Relaxed surfaces of NaTcAsO5 (Pnma)

Miller indices refer to the conventional cell with roughly a = 7.3 Å, b = 6.7 Å, c = 7.9 Å. A slab's termination, or an adsorbate's site, needn't be the most stable one. Unless it was free, the lattice is the bulk crystal's, which may come from another functional.

A (011) slab (12 As, 12 Na, 60 O and 12 Tc atoms), relaxed in r2SCAN with the first 38 atoms held:
96
Lattice="7.4476 0 0 0 10.5212 0 0 0 30.3212" pbc="T T F"
As 0.881 1.756 11.854
As 2.843 7.017 11.854
Na 3.724 0 12.577
Na 0 5.261 12.577
As 4.604 3.504 13.3
As 6.567 8.765 13.3
O 0.995 1.731 13.535
O 2.728 6.992 13.535
O 4.719 1.858 13.64
O 6.452 7.119 13.64
O 3.108 4.121 13.81
O 0.616 9.381 13.81
O 5.931 4.315 13.97
O 5.241 9.575 13.97
O 2.979 0.112 14.845
O 0.744 5.372 14.845
Tc 1.075 0.349 15.041
Tc 2.649 5.609 15.041
Na 0 3.124 15.161
Na 3.724 8.385 15.161
Tc 4.799 0.639 15.281
Tc 6.372 5.9 15.281
O 6.703 0.876 15.476
O 4.468 6.136 15.476
O 1.517 1.933 16.351
O 2.207 7.194 16.351
O 4.34 2.127 16.511
O 6.832 7.388 16.511
O 2.728 4.39 16.681
O 0.995 9.651 16.681
O 6.452 4.517 16.786
O 4.719 9.777 16.786
As 2.843 2.744 17.021
As 0.881 8.005 17.021
Na 0 0.988 17.744
Na 3.724 6.248 17.744
As 6.567 4.492 18.467
As 4.604 9.752 18.467
Na 0.372 9.765 7.54
As 6.607 2.584 8.026
As 4.611 7.774 8.001
O 2.496 0.339 8.384
O 6.563 0.881 8.523
O 0.99 5.829 8.452
O 4.978 6.201 8.628
O 5.955 8.708 8.694
O 0.682 3.117 8.866
O 5.294 3.272 8.931
O 3.135 8.271 8.95
O 2.947 4.463 9.722
Tc 1.101 4.745 9.731
O 0.752 9.523 9.809
Tc 2.631 9.893 9.786
Na 3.554 2.204 9.856
Tc 4.825 4.865 10.084
Na 7.156 7.319 10.061
Tc 6.354 10.171 10.086
O 4.407 10.4 10.228
O 6.759 5.062 10.379
O 2.197 0.89 11.16
O 1.483 6.229 11.178
O 6.84 1.09 11.372
O 4.322 6.349 11.367
O 1.065 3.38 11.509
O 2.754 8.67 11.537
O 4.685 3.503 11.613
O 6.356 8.803 11.621
O 2.633 2.706 18.701
O 0.961 8.006 18.708
O 6.478 2.839 18.784
O 4.789 8.129 18.813
O 3.116 10.419 18.949
O 0.598 5.16 18.954
O 5.207 5.28 19.143
O 5.921 0.097 19.161
O 3.036 6.447 19.942
O 0.683 1.109 20.094
Tc 2.631 1.338 20.236
Tc 1.101 6.643 20.237
Na 3.433 4.19 20.26
Tc 6.355 1.616 20.536
O 4.476 1.985 20.513
Na 7.276 9.305 20.467
Tc 4.825 6.764 20.59
O 6.671 7.045 20.599
O 6.859 3.238 21.371
O 1.571 8.237 21.389
O 4.407 8.392 21.456
O 2.231 2.801 21.628
O 1.255 5.308 21.693
O 2.84 0.107 21.798
O 6.22 0.649 21.938
O 4.714 5.68 21.87
As 0.887 3.735 22.32
As 2.882 8.925 22.295
Na 4.096 1.743 22.781

A (011) slab (12 As, 12 Na, 60 O and 12 Tc atoms, net moment 0.2 μB), relaxed in r2SCAN with the first 36 atoms held:
96
Lattice="7.4476 0 0 0 10.5212 0 0 0 29.5985" pbc="T T F"
As 2.843 2.744 11.854
As 0.881 8.005 11.854
Na 0 0.988 12.577
Na 3.724 6.248 12.577
As 6.567 4.492 13.3
As 4.604 9.752 13.3
O 2.728 2.719 13.535
O 0.995 7.98 13.535
O 6.452 2.845 13.64
O 4.719 8.106 13.64
O 0.616 5.108 13.81
O 3.108 10.369 13.81
O 5.931 0.042 13.97
O 5.241 5.302 13.97
O 0.744 1.099 14.845
O 2.979 6.36 14.845
Tc 2.649 1.336 15.041
Tc 1.075 6.597 15.041
Na 3.724 4.112 15.161
Na 0 9.372 15.161
Tc 6.372 1.626 15.281
Tc 4.799 6.887 15.281
O 4.468 1.863 15.476
O 6.703 7.124 15.476
O 2.207 2.921 16.351
O 1.517 8.181 16.351
O 6.832 3.115 16.511
O 4.34 8.375 16.511
O 2.728 0.117 16.681
O 0.995 5.378 16.681
O 6.452 0.244 16.786
O 4.719 5.504 16.786
As 0.881 3.731 17.021
As 2.843 8.992 17.021
Na 3.724 1.975 17.744
Na 0 7.236 17.744
Na 3.228 0.395 7.578
Na 0.495 5.656 7.578
As 4.598 3.544 7.969
As 6.573 8.804 7.969
O 1.156 1.43 8.401
O 2.567 6.691 8.401
O 4.713 1.859 8.512
O 6.458 7.12 8.512
O 3.122 4.044 8.837
O 5.958 4.349 8.757
O 0.602 9.305 8.837
O 5.214 9.61 8.757
O 2.945 0.027 9.792
Tc 1.08 0.393 9.791
O 0.778 5.287 9.792
Tc 2.644 5.654 9.791
Na 7.386 3.094 9.986
Na 3.785 8.355 9.986
Tc 4.816 0.609 10.098
Tc 6.355 5.869 10.098
O 6.741 0.848 10.282
O 4.431 6.109 10.282
O 1.505 1.94 11.175
O 2.218 7.201 11.175
O 4.325 2.058 11.379
O 6.847 7.318 11.379
O 2.768 4.387 11.521
O 0.956 9.648 11.521
O 6.404 4.497 11.617
O 4.768 9.758 11.617
As 6.596 0.192 18.474
As 4.576 5.453 18.474
O 0.994 3.703 18.701
O 2.73 8.963 18.701
O 4.71 3.8 18.76
O 6.462 9.061 18.76
O 0.624 0.857 18.955
O 3.1 6.118 18.955
O 5.255 1.023 19.145
O 5.916 6.284 19.145
O 2.991 2.093 19.938
O 0.733 7.353 19.938
Tc 1.144 2.333 20.26
Tc 2.58 7.593 20.26
Na 0.042 5.102 20.374
Na 3.681 10.362 20.374
Tc 4.878 2.571 20.543
O 6.692 2.862 20.529
Tc 6.294 7.832 20.543
O 4.48 8.123 20.529
O 1.625 3.898 21.398
O 4.431 4.205 21.365
O 2.098 9.158 21.398
O 6.74 9.465 21.365
O 1.017 1.096 21.723
O 2.707 6.357 21.723
O 4.725 1.516 21.835
O 6.446 6.776 21.835
As 2.915 4.689 22.274
As 0.808 9.95 22.274

A (001) slab (8 As, 8 Na, 40 O and 8 Tc atoms), relaxed in r2SCAN:
64
Lattice="6.7051 0 0 0 7.4476 0 0 0 30.8715" pbc="T T F"
O 5.45 7.445 6.502
O 2.975 6.489 7.438
Tc 4.795 6.409 7.643
O 5.151 4.727 7.691
As 1.385 6.575 8.395
O 4.976 2.19 9.196
Na 6.689 3.573 9.227
Na 3.386 3.674 9.209
O 1.697 0.591 9.271
O 1.666 5.206 9.443
O 5.152 6.942 9.414
As 5.019 0.997 10.322
O 1.716 2.92 10.773
Tc 1.687 1.029 11.179
O 6.35 0.994 11.341
O 3.707 0.869 11.358
O 6.331 4.62 11.378
O 3.724 4.706 11.367
Tc 1.674 4.749 11.47
O 1.633 6.64 11.827
As 5.02 4.56 12.442
O 1.688 1.46 13.222
O 4.974 3.067 13.254
O 1.693 4.281 13.418
Na 3.294 7.318 13.4
Na 6.694 7.411 13.383
O 5.037 5.876 13.508
As 1.676 2.804 14.245
O 5.008 0.693 14.896
Tc 5.008 2.602 15.188
O 0.347 2.679 15.272
O 2.971 2.693 15.319
O 0.365 6.414 15.456
O 2.989 6.404 15.496
Tc 5.033 6.325 15.583
O 5.033 4.417 15.876
As 1.662 6.525 16.527
O 5.01 2.15 17.264
O 1.643 0.554 17.354
Na 0.046 3.596 17.365
Na 3.35 3.681 17.395
O 1.656 5.181 17.55
O 5.061 6.788 17.518
As 5.022 0.833 18.33
O 1.696 2.911 18.944
Tc 1.662 1.02 19.302
O 3.71 0.898 19.392
O 6.317 0.971 19.407
O 6.331 4.6 19.405
O 3.689 4.702 19.441
Tc 1.646 4.748 19.592
O 1.625 6.639 19.999
As 5.026 4.715 20.45
O 1.672 1.476 21.329
O 4.912 3.21 21.356
O 1.615 4.307 21.501
Na 3.36 7.298 21.538
O 5.065 5.907 21.578
Na 6.665 7.383 21.57
As 1.949 2.847 22.376
O 4.885 0.996 23.081
Tc 5.252 2.675 23.129
O 0.367 2.742 23.342
O 4.6 3.716 24.269

A (112) slab (16 As, 16 Na, 80 O and 16 Tc atoms, net moment 2 μB), relaxed in r2SCAN with the first 61 atoms held:
128
Lattice="10.0212 0 0 -1.0487 12.8477 0 0 0 29.2565" pbc="T T F"
Na 7.254 1.933 11.814
Na 6.729 8.357 11.814
O 5.47 4.787 12
Tc 2.041 11.041 12
O 4.481 8.278 12.083
O 0.664 1.345 12.412
O -0.029 4.469 12.47
O 2.812 4.877 12.671
Tc 4.164 3.501 12.908
O 1.055 7.129 12.933
As -0.057 8.411 12.921
O 6.234 10.415 12.859
O 0.735 9.89 13.074
As 7.197 11.775 13.108
O 3.394 10.529 13.299
Na 5.011 0 13.387
O 7.259 0.28 13.364
Na 4.486 6.424 13.387
O 1.713 12.568 13.409
O 5.579 2.319 13.474
As 1.776 1.073 13.665
O 8.238 2.958 13.699
O 7.917 5.719 13.841
O 2.739 2.433 13.914
As 9.03 4.437 13.852
Tc 4.809 9.346 13.865
O 6.161 7.97 14.103
O 9.001 8.378 14.304
O 8.309 11.503 14.361
O 4.492 4.57 14.69
Tc 6.931 1.806 14.773
O 3.502 8.061 14.774
Na 2.243 4.491 14.959
Na 1.719 10.915 14.959
O 0.984 0.921 15.144
Tc 7.576 7.176 15.145
O -0.006 4.412 15.228
O 5.506 0.604 15.614
O 5.15 10.327 15.557
O 8.346 1.012 15.815
O 1.748 6.549 16.004
O 6.59 3.264 16.077
As 5.478 4.545 16.066
Tc 8.65 12.483 16.053
O 6.27 6.025 16.219
As 2.71 7.909 16.253
O 8.928 6.663 16.444
Na 0 2.558 16.531
Na -0.524 8.982 16.531
O 1.724 9.262 16.509
O 7.248 8.703 16.554
O 0.044 11.301 16.619
As 6.262 10.055 16.81
O 2.703 11.94 16.844
As 4.543 0.571 16.997
O 3.431 1.853 16.985
Tc 0.322 5.481 17.01
O 7.225 11.415 17.059
O 1.675 4.105 17.247
O 4.515 4.513 17.449
O 3.823 7.638 17.506
O 7.32 8.21 6.401
O 4.895 9.116 7.241
O 7.323 2.881 7.639
As 8.04 12.151 7.554
Tc 6.504 8.935 7.675
O 7.732 0.251 8.053
O 7.2 10.542 8.093
O 8.296 5.829 8.334
O 3.578 11.955 8.414
Na 1.842 5.981 8.667
Na 1.503 12.367 8.798
O 9.126 8.389 8.867
O -0.877 12.185 8.881
Tc 7.428 1.918 8.999
O 6.573 7.957 9.111
Tc 8.605 6.92 9.612
O 1.711 1.494 9.723
O 6.03 1.125 9.828
As 2.856 2.854 9.81
As 4.523 11.993 9.763
O 8.941 1.647 10.019
O 1.756 4.207 10.193
Na 9.154 10.227 10.249
O 7.195 3.528 10.266
O 0.083 6.176 10.251
Na 9.505 3.822 10.367
As 6.074 4.914 10.374
O 2.723 6.822 10.556
As 3.596 8.374 10.559
Tc 0.394 0.378 10.684
O 7.322 6.207 10.826
O 2.258 9.524 10.823
O 0.613 11.856 10.994
O 3.356 12.193 11.129
O 3.719 2.53 11.306
Tc 1.488 5.669 11.624
O 8.964 8.399 11.563
O 7.954 11.963 11.602
O 0.003 0.671 17.812
O 9.113 4.316 17.816
Na 7.727 0.855 18.039
Tc 1.304 10.837 17.97
Na 7.247 7.061 18.222
O 5.535 0.537 18.345
Tc 3.081 3.325 18.327
O 5.451 9.867 18.263
O 0.691 6.445 18.609
O 0.329 9.722 18.767
O 7.036 2.857 19.02
O 1.194 12.377 19.002
O 2.957 10.201 19.068
O 1.737 2.263 19.169
Tc 3.854 8.628 19.175
As 0.898 0.713 19.321
O 4.415 2.834 19.457
As 8.248 4.078 19.517
O 2.876 4.96 19.552
O 7.289 5.452 19.648
Na 4.7 11.616 19.726
O 2.503 7.667 20
Na 5.162 4.959 20.075
As 1.626 6.062 20.068
O 5.119 8.298 20.243
Tc 5.888 1.752 20.345
O 7.175 0.595 20.374
O 4.617 0.765 20.915
O 6.197 2.87 21.58

A (112) slab (16 As, 16 Na, 80 O and 16 Tc atoms, net moment 1.3 μB), relaxed in r2SCAN with the first 61 atoms held:
128
Lattice="10.0212 0 0 -1.0487 12.8477 0 0 0 29.2565" pbc="T T F"
Na 7.254 1.933 11.814
Na 6.729 8.357 11.814
O 5.47 4.787 12
Tc 2.041 11.041 12
O 4.481 8.278 12.083
O 0.664 1.345 12.412
O -0.029 4.469 12.47
O 2.812 4.877 12.671
Tc 4.164 3.501 12.908
O 1.055 7.129 12.933
As -0.057 8.411 12.921
O 6.234 10.415 12.859
O 0.735 9.89 13.074
As 7.197 11.775 13.108
O 3.394 10.529 13.299
Na 5.011 0 13.387
O 7.259 0.28 13.364
Na 4.486 6.424 13.387
O 1.713 12.568 13.409
O 5.579 2.319 13.474
As 1.776 1.073 13.665
O 8.238 2.958 13.699
O 7.917 5.719 13.841
O 2.739 2.433 13.914
As 9.03 4.437 13.852
Tc 4.809 9.346 13.865
O 6.161 7.97 14.103
O 9.001 8.378 14.304
O 8.309 11.503 14.361
O 4.492 4.57 14.69
Tc 6.931 1.806 14.773
O 3.502 8.061 14.774
Na 2.243 4.491 14.959
Na 1.719 10.915 14.959
O 0.984 0.921 15.144
Tc 7.576 7.176 15.145
O -0.006 4.412 15.228
O 5.506 0.604 15.614
O 5.15 10.327 15.557
O 8.346 1.012 15.815
O 1.748 6.549 16.004
O 6.59 3.264 16.077
As 5.478 4.545 16.066
Tc 8.65 12.483 16.053
O 6.27 6.025 16.219
As 2.71 7.909 16.253
O 8.928 6.663 16.444
Na 0 2.558 16.531
Na -0.524 8.982 16.531
O 1.724 9.262 16.509
O 7.248 8.703 16.554
O 0.044 11.301 16.619
As 6.262 10.055 16.81
O 2.703 11.94 16.844
As 4.543 0.571 16.997
O 3.431 1.853 16.985
Tc 0.322 5.481 17.01
O 7.225 11.415 17.059
O 1.675 4.105 17.247
O 4.515 4.513 17.449
O 3.823 7.638 17.506
O 7.343 8.225 6.381
O 4.907 9.115 7.208
O 7.323 2.88 7.639
As 8.042 12.153 7.553
Tc 6.514 8.937 7.655
O 7.732 0.249 8.055
O 7.203 10.541 8.088
O 8.306 5.824 8.328
O 3.581 11.95 8.413
Na 1.839 5.982 8.668
Na 1.507 12.368 8.802
O 9.129 8.385 8.865
O -0.876 12.184 8.882
Tc 7.428 1.917 8.999
O 6.574 7.949 9.083
Tc 8.606 6.916 9.608
O 1.709 1.495 9.722
O 6.03 1.126 9.828
As 2.855 2.855 9.809
As 4.525 11.99 9.764
O 8.941 1.647 10.02
O 1.756 4.207 10.193
Na 9.16 10.224 10.247
O 7.196 3.53 10.266
O 0.081 6.176 10.255
Na 9.507 3.818 10.368
As 6.07 4.911 10.372
O 2.72 6.822 10.557
As 3.596 8.374 10.56
Tc 0.394 0.377 10.683
O 7.317 6.211 10.817
O 2.259 9.525 10.821
O 0.613 11.857 10.993
O 3.356 12.195 11.127
O 3.716 2.531 11.307
Tc 1.487 5.669 11.626
O 8.965 8.399 11.561
O 7.954 11.963 11.602
O -0.002 0.669 17.808
O 9.081 4.294 17.818
Na 7.721 0.904 18.041
Tc 1.302 10.859 17.953
Na 7.339 7.017 18.196
O 5.536 0.53 18.34
Tc 3.07 3.332 18.319
O 5.446 9.87 18.266
O 0.651 6.431 18.634
O 0.383 9.729 18.786
O 6.994 2.891 19.028
O 1.193 12.391 18.986
O 3 10.232 19.111
O 1.728 2.263 19.177
Tc 3.858 8.658 19.15
As 0.89 0.725 19.322
O 4.4 2.833 19.461
As 8.266 4.079 19.501
O 2.872 4.979 19.539
O 7.33 5.468 19.676
Na 4.732 11.651 19.76
O 2.475 7.724 19.928
Na 5.19 4.957 19.992
As 1.628 6.078 20.061
O 5.069 8.25 20.24
O 7.185 0.634 20.373
Tc 5.88 1.777 20.355
O 4.624 0.761 20.914
O 6.176 2.88 21.604

A (101) slab (8 As, 8 Na, 40 O and 8 Tc atoms), relaxed in r2SCAN:
64
Lattice="6.7051 0 0 0 11.0093 0 0 0 26.8226" pbc="T T F"
O 5.029 0.429 7.5
O 3.528 9.287 7.594
O 6.529 9.287 7.594
As 5.029 1.994 8.016
O 1.676 6.68 8.344
Tc 5.029 9.504 8.339
As 5.029 5.994 8.733
O 1.676 3.924 9.202
O 5.029 7.737 9.228
Tc 1.676 5.602 9.636
O 5.029 1.988 9.723
O 3.707 5.495 9.811
O 6.35 5.495 9.811
O 5.029 10.18 10.112
Na 3.398 8.375 10.603
Na 6.66 8.375 10.603
Na 3.43 3.315 10.776
Na 6.628 3.315 10.776
O 1.676 6.871 11.082
O 0.362 0.799 11.333
O 2.99 0.799 11.333
Tc 5.029 0.715 11.392
O 1.676 4.197 11.763
O 1.676 9.404 11.778
As 1.676 0.062 12.107
O 5.029 2.378 12.327
O 3.711 7.585 12.729
O 6.346 7.585 12.729
O 5.029 5.119 12.851
Tc 1.676 7.564 12.891
O 5.029 10.598 13.039
As 1.676 4.279 13.415
As 5.029 6.75 13.394
O 1.676 0.432 13.77
Tc 5.029 3.466 13.918
O 1.676 5.911 13.958
O 0.359 3.445 14.08
O 2.994 3.445 14.08
O 1.676 8.652 14.482
As 5.029 10.967 14.702
O 5.029 1.625 15.031
O 5.029 6.832 15.046
Tc 1.676 10.314 15.417
O 3.715 10.23 15.476
O 6.343 10.23 15.476
O 5.029 4.159 15.727
Na 0.078 7.714 16.033
Na 3.275 7.714 16.033
Na 0.045 2.655 16.206
Na 3.308 2.655 16.206
O 1.676 0.849 16.696
O 0.355 5.535 16.998
O 2.998 5.535 16.998
O 1.676 9.042 17.086
Tc 5.029 5.427 17.173
O 1.676 3.292 17.581
O 5.029 7.105 17.607
As 1.676 5.035 18.076
Tc 1.676 1.525 18.47
O 5.029 4.349 18.464
As 1.676 9.035 18.793
O 0.176 1.742 19.215
O 3.177 1.742 19.215
O 1.676 10.601 19.309
